Relaxed structures: Ta4Nb

Films of Ta4Nb with (001) faces were cut to different thicknesses. Each has the bulk's composition, and bare surfaces. The in-plane lattice was held at the bulk's, and all atoms relaxed.

The (001) surface of Ta4Nb (I4/m), 6.6 Å film, relaxed in r2SCAN:
20
Lattice="7.3864 0 0 0 7.3864 0 0 0 17.9218" pbc="T T F"
Nb 3.693 3.693 6.533
Ta 5.139 0.702 6.653
Ta 0.702 2.247 6.653
Ta 6.684 5.139 6.653
Ta 2.247 6.684 6.653
Nb 0 0 8.063
Ta 2.968 1.512 8.151
Ta 5.874 2.968 8.151
Ta 1.512 4.419 8.151
Ta 4.419 5.874 8.151
Ta 5.205 0.725 9.771
Ta 0.725 2.181 9.771
Ta 6.661 5.205 9.771
Ta 2.181 6.661 9.771
Nb 3.693 3.693 9.859
Ta 2.991 1.446 11.269
Ta 5.94 2.991 11.269
Ta 1.446 4.395 11.269
Ta 4.395 5.94 11.269
Nb 0 0 11.389

The (001) surface of Ta4Nb (I4/m), 6.6 Å film, relaxed in PBEsol:
20
Lattice="7.3316 0 0 0 7.3316 0 0 0 17.9218" pbc="T T F"
Nb 3.666 3.666 6.559
Ta 5.085 0.691 6.661
Ta 0.691 2.247 6.661
Ta 6.641 5.085 6.661
Ta 2.247 6.641 6.661
Nb 0 0 8.058
Ta 2.943 1.505 8.159
Ta 5.827 2.943 8.159
Ta 1.505 4.389 8.159
Ta 4.389 5.827 8.159
Ta 5.17 0.723 9.763
Ta 0.723 2.161 9.763
Ta 6.609 5.17 9.763
Ta 2.161 6.609 9.763
Nb 3.666 3.666 9.864
Ta 2.975 1.419 11.261
Ta 5.912 2.975 11.261
Ta 1.419 4.357 11.261
Ta 4.357 5.912 11.261
Nb 0 0 11.363

The (001) surface of Ta4Nb (I4/m), 8.2 Å film, relaxed in r2SCAN:
25
Lattice="7.3864 0 0 0 7.3864 0 0 0 19.5624" pbc="T T F"
Nb 3.693 3.693 6.618
Ta 5.176 0.709 6.702
Ta 0.709 2.21 6.702
Ta 6.678 5.176 6.702
Ta 2.21 6.678 6.702
Nb 0 0 8.095
Ta 2.966 1.499 8.107
Ta 5.887 2.966 8.107
Ta 1.499 4.42 8.107
Ta 4.42 5.887 8.107
Ta 5.178 0.719 9.781
Ta 0.719 2.209 9.781
Nb 3.693 3.693 9.781
Ta 6.667 5.178 9.781
Ta 2.209 6.667 9.781
Nb 0 0 11.467
Ta 2.966 1.499 11.456
Ta 5.887 2.966 11.456
Ta 1.499 4.42 11.456
Ta 4.42 5.887 11.456
Ta 5.176 0.709 12.86
Ta 0.709 2.21 12.86
Nb 3.693 3.693 12.945
Ta 6.678 5.176 12.86
Ta 2.21 6.678 12.86

The (001) surface of Ta4Nb (I4/m), 8.2 Å film, relaxed in PBEsol:
25
Lattice="7.3316 0 0 0 7.3316 0 0 0 19.5624" pbc="T T F"
Nb 3.666 3.666 6.643
Ta 5.137 0.707 6.711
Ta 0.707 2.194 6.711
Ta 6.625 5.137 6.711
Ta 2.194 6.625 6.711
Nb 0 0 8.105
Ta 2.943 1.486 8.119
Ta 5.845 2.943 8.119
Ta 1.486 4.389 8.119
Ta 4.389 5.845 8.119
Ta 5.141 0.715 9.781
Ta 0.715 2.191 9.781
Nb 3.666 3.666 9.781
Ta 6.616 5.141 9.781
Ta 2.191 6.616 9.781
Ta 2.943 1.486 11.443
Ta 5.845 2.943 11.443
Ta 1.486 4.389 11.443
Ta 4.389 5.845 11.443
Nb 0 0 11.458
Ta 5.137 0.707 12.852
Ta 0.707 2.194 12.852
Nb 3.666 3.666 12.92
Ta 6.625 5.137 12.852
Ta 2.194 6.625 12.852

The (001) surface of Ta4Nb (I4/m), 9.8 Å film, relaxed in r2SCAN:
30
Lattice="7.3864 0 0 0 7.3864 0 0 0 21.203" pbc="T T F"
Nb 3.693 3.693 6.587
Ta 5.169 0.714 6.679
Ta 0.714 2.218 6.679
Ta 6.673 5.169 6.679
Ta 2.218 6.673 6.679
Nb 0 0 8.094
Ta 2.966 1.501 8.112
Ta 5.886 2.966 8.112
Ta 1.501 4.42 8.112
Ta 4.42 5.886 8.112
Ta 5.179 0.724 9.737
Ta 0.724 2.208 9.737
Nb 3.693 3.693 9.748
Ta 6.663 5.179 9.737
Ta 2.208 6.663 9.737
Nb 0 0 11.455
Ta 2.97 1.485 11.466
Ta 5.901 2.97 11.466
Ta 1.485 4.417 11.466
Ta 4.417 5.901 11.466
Ta 5.194 0.727 13.091
Ta 0.727 2.193 13.091
Nb 3.693 3.693 13.109
Ta 6.659 5.194 13.091
Ta 2.193 6.659 13.091
Ta 2.98 1.476 14.524
Ta 5.911 2.98 14.524
Ta 1.476 4.407 14.524
Ta 4.407 5.911 14.524
Nb 0 0 14.616

The (001) surface of Ta4Nb (I4/m), 9.8 Å film, relaxed in PBEsol:
30
Lattice="7.3316 0 0 0 7.3316 0 0 0 21.203" pbc="T T F"
Nb 3.666 3.666 6.623
Ta 5.136 0.709 6.696
Ta 0.709 2.196 6.696
Ta 6.623 5.136 6.696
Ta 2.196 6.623 6.696
Nb 0 0 8.123
Ta 2.942 1.486 8.133
Ta 5.845 2.942 8.133
Ta 1.486 4.389 8.133
Ta 4.389 5.845 8.133
Ta 5.138 0.719 9.742
Ta 0.719 2.193 9.742
Ta 6.613 5.138 9.742
Ta 2.193 6.613 9.742
Nb 3.666 3.666 9.752
Nb 0 0 11.451
Ta 2.947 1.473 11.461
Ta 5.859 2.947 11.461
Ta 1.473 4.385 11.461
Ta 4.385 5.859 11.461
Ta 5.152 0.723 13.07
Ta 0.723 2.18 13.07
Nb 3.666 3.666 13.081
Ta 6.608 5.152 13.07
Ta 2.18 6.608 13.07
Ta 2.957 1.47 14.507
Ta 5.862 2.957 14.507
Ta 1.47 4.375 14.507
Ta 4.375 5.862 14.507
Nb 0 0 14.58

The (001) surface of Ta4Nb (I4/m), 11.5 Å film, relaxed in r2SCAN:
35
Lattice="7.3864 0 0 0 7.3864 0 0 0 22.8436" pbc="T T F"
Nb 3.693 3.693 6.553
Ta 5.169 0.713 6.66
Ta 0.713 2.218 6.66
Ta 6.673 5.169 6.66
Ta 2.218 6.673 6.66
Nb 0 0 8.061
Ta 2.971 1.502 8.09
Ta 5.884 2.971 8.09
Ta 1.502 4.416 8.09
Ta 4.416 5.884 8.09
Ta 5.185 0.719 9.733
Ta 0.719 2.202 9.733
Nb 3.693 3.693 9.744
Ta 6.667 5.185 9.733
Ta 2.202 6.667 9.733
Nb 0 0 11.422
Ta 2.975 1.496 11.422
Ta 5.89 2.975 11.422
Ta 1.496 4.411 11.422
Ta 4.411 5.89 11.422
Ta 5.185 0.719 13.11
Ta 0.719 2.202 13.11
Nb 3.693 3.693 13.1
Ta 6.667 5.185 13.11
Ta 2.202 6.667 13.11
Nb 0 0 14.783
Ta 2.971 1.502 14.754
Ta 5.884 2.971 14.754
Ta 1.502 4.416 14.754
Ta 4.416 5.884 14.754
Ta 5.169 0.713 16.183
Ta 0.713 2.218 16.183
Ta 6.673 5.169 16.183
Ta 2.218 6.673 16.183
Nb 3.693 3.693 16.291

The (001) surface of Ta4Nb (I4/m), 11.5 Å film, relaxed in PBEsol:
35
Lattice="7.3316 0 0 0 7.3316 0 0 0 22.8436" pbc="T T F"
Nb 3.666 3.666 6.596
Ta 5.133 0.711 6.685
Ta 0.711 2.198 6.685
Ta 6.62 5.133 6.685
Ta 2.198 6.62 6.685
Nb 0 0 8.094
Ta 2.947 1.49 8.122
Ta 5.841 2.947 8.122
Ta 1.49 4.385 8.122
Ta 4.385 5.841 8.122
Ta 5.145 0.713 9.758
Ta 0.713 2.186 9.758
Nb 3.666 3.666 9.77
Ta 6.619 5.145 9.758
Ta 2.186 6.619 9.758
Nb 0 0 11.422
Ta 2.949 1.483 11.422
Ta 5.849 2.949 11.422
Ta 1.483 4.383 11.422
Ta 4.383 5.849 11.422
Ta 5.145 0.713 13.086
Ta 0.713 2.186 13.086
Nb 3.666 3.666 13.073
Ta 6.619 5.145 13.086
Ta 2.186 6.619 13.086
Nb 0 0 14.749
Ta 2.947 1.49 14.722
Ta 5.841 2.947 14.722
Ta 1.49 4.385 14.722
Ta 4.385 5.841 14.722
Ta 5.133 0.711 16.159
Ta 0.711 2.198 16.159
Nb 3.666 3.666 16.248
Ta 6.62 5.133 16.159
Ta 2.198 6.62 16.159
